Relaxed point defects in Hg2CdTe2S (Cmc21)

Each is one defect in a periodic cell, named by the atoms that it adds and removes. Nearby atoms may have rearranged, and its site needn't be the most stable one. Unless it was free, the lattice is the bulk crystal's, which may come from another functional.

One interstitial Cl atom (Cd8ClHg16S8Te16, charge +1), loosely relaxed in HSE06:
49
Lattice="0 -7.68 7.3066 0 -7.68 -7.3066 13.3606 0 0" pbc="T T T"
Cd 6.848 -8.733 -3.985
Hg 4.873 -5.308 -4.028
Cd 0.129 -4.874 -3.89
Hg 11.3 -8.983 -3.638
Hg 8.981 -5.14 -3.638
Hg 2.233 -9.129 -3.492
S 6.845 -6.426 -2.932
Te 2.429 -6.322 -2.942
S 0.063 -10.256 -2.793
Te 8.927 -10.188 -2.801
Te 11.344 -6.333 -2.77
Te 4.686 -10.103 -2.727
Te 3.666 -5.411 -0.562
Cd 6.354 -6.526 -0.422
Cd 6.871 -14.172 -0.277
Cd 13.276 -10.564 -0.288
Cd 0.125 -2.821 -0.23
Hg 4.714 -1.947 -0.07
Hg 11.238 -14.056 0.043
Hg 2.101 -14.013 0.029
Hg 8.822 -10.026 0.012
Hg 11.016 -6.304 0.03
Hg 8.923 -2.52 -0.041
Hg 4.661 -9.905 0.056
Te 4.567 -12.74 0.593
Hg 1.603 -6.74 0.73
S 6.734 -8.722 0.839
Te 8.627 -5.163 0.78
S 6.894 -1.096 0.8
S 0.01 -12.812 0.877
Te 8.936 -12.706 0.86
Te 11.266 -8.968 0.871
S 13.154 -5.062 0.939
Te 11.304 -1.357 0.864
Te 2.236 -1.318 0.933
Te 2.121 -9.346 1.041
Cl 5.17 -4.379 1.558
Cd 6.744 -8.667 3.383
Cd 13.302 -4.869 3.472
Hg 8.835 -5.152 3.575
Hg 11.37 -9.025 3.689
Hg 2.307 -9.192 3.905
Hg 4.586 -5.179 4.153
Te 4.749 -10.283 4.517
Te 8.926 -10.142 4.464
Te 2.158 -6.404 4.465
S 6.768 -6.405 4.498
Te 11.192 -6.357 4.531
S 0.088 -10.293 4.555

One interstitial Cl atom (Cd8ClHg16S8Te16, atomic moments summing to 0.7 μB), relaxed in HSE06:
49
Lattice="0 -7.68 7.3066 0 -7.68 -7.3066 13.3606 0 0" pbc="T T T"
Cl 4.6 -7.12 -5.068
Cd 6.586 -8.668 -4.018
Cd 0.001 -4.944 -3.979
Hg 11.221 -9.11 -3.665
Hg 2.101 -9.019 -3.671
Hg 8.826 -5.214 -3.654
Hg 4.652 -5.277 -2.96
Te 4.499 -10.259 -2.859
S 13.35 -10.315 -2.867
Te 8.766 -10.171 -2.864
Te 11.225 -6.417 -2.858
Te 2.091 -6.369 -2.7
S 6.837 -6.486 -2.625
Cd 6.629 -14.326 -0.362
Cd 13.342 -10.507 -0.343
Cd 13.347 -2.775 -0.323
Hg 2.059 -14.052 -0.105
Hg 8.792 -10.233 -0.062
Hg 4.578 -9.806 -0.086
Cd 6.783 -6.559 -0.098
Hg 11.27 -6.392 -0.055
Hg 8.841 -2.506 -0.062
Hg 11.216 -14.012 0.041
Hg 4.602 -2.441 0.033
Hg 2.016 -6.31 0.107
Te 4.45 -12.642 0.37
S 6.778 -1.282 0.711
Te 8.777 -12.884 0.831
S 13.352 -12.777 0.791
Te 11.196 -9.052 0.797
Te 2.102 -9.013 0.827
S 6.737 -8.912 0.836
Te 4.49 -5.161 0.842
S 13.288 -5.046 0.82
Te 2.124 -1.349 0.79
Te 11.213 -1.33 0.826
Te 8.954 -5.132 0.883
Cd 13.308 -4.919 3.348
Cd 6.712 -8.837 3.37
Hg 2.054 -9.135 3.642
Hg 11.275 -8.998 3.606
Hg 4.564 -5.312 3.674
Hg 8.788 -5.175 3.686
S 13.318 -10.341 4.438
Te 8.898 -10.226 4.443
S 6.702 -6.516 4.395
Te 2.106 -6.434 4.382
Te 4.503 -10.217 4.479
Te 11.182 -6.362 4.518

One interstitial Cl atom (Cd8ClHg16S8Te16, charge -1), relaxed in HSE06:
49
Lattice="0 -7.68 7.3066 0 -7.68 -7.3066 13.3606 0 0" pbc="T T T"
Cl 4.534 -7.697 -5.024
Cd 6.635 -8.728 -4.005
Cd 0.017 -4.967 -3.975
Hg 2.127 -9.097 -3.678
Hg 8.808 -5.253 -3.662
Hg 11.217 -9.104 -3.641
Hg 4.623 -5.154 -3.584
Te 4.506 -10.304 -2.8
S 13.333 -10.322 -2.839
Te 8.775 -10.193 -2.83
Te 2.153 -6.364 -2.805
S 6.744 -6.419 -2.757
Te 11.218 -6.402 -2.839
Cd 13.299 -2.781 -0.382
Cd 0.032 -10.468 -0.3
Cd 6.59 -14.312 -0.217
Cd 6.705 -6.512 -0.239
Hg 8.9 -2.502 -0.131
Hg 11.256 -13.971 0.02
Hg 8.717 -10.157 0.001
Hg 4.546 -10.011 -0.033
Hg 11.253 -6.369 -0.016
Hg 2.062 -6.217 -0.017
Hg 2.22 -14.011 0.052
Hg 4.596 -2.438 0.068
S 6.847 -1.322 0.682
S 0.029 -12.758 0.793
Te 8.816 -12.846 0.814
Te 4.533 -12.62 0.825
Te 11.188 -9.045 0.777
Te 2.111 -8.914 0.813
S 6.681 -8.825 0.828
S 13.296 -5.037 0.817
Te 2.057 -1.387 0.753
Te 11.222 -1.301 0.835
Te 4.498 -5.143 0.884
Te 8.899 -5.142 0.859
Cd 6.672 -8.766 3.374
Cd 13.344 -4.922 3.36
Hg 2.076 -9.067 3.624
Hg 11.268 -9.017 3.584
Hg 4.548 -5.295 3.728
Hg 8.757 -5.205 3.683
S 13.323 -10.336 4.394
Te 8.879 -10.225 4.382
Te 4.497 -10.155 4.52
S 6.683 -6.492 4.509
Te 2.105 -6.402 4.506
Te 11.185 -6.367 4.491
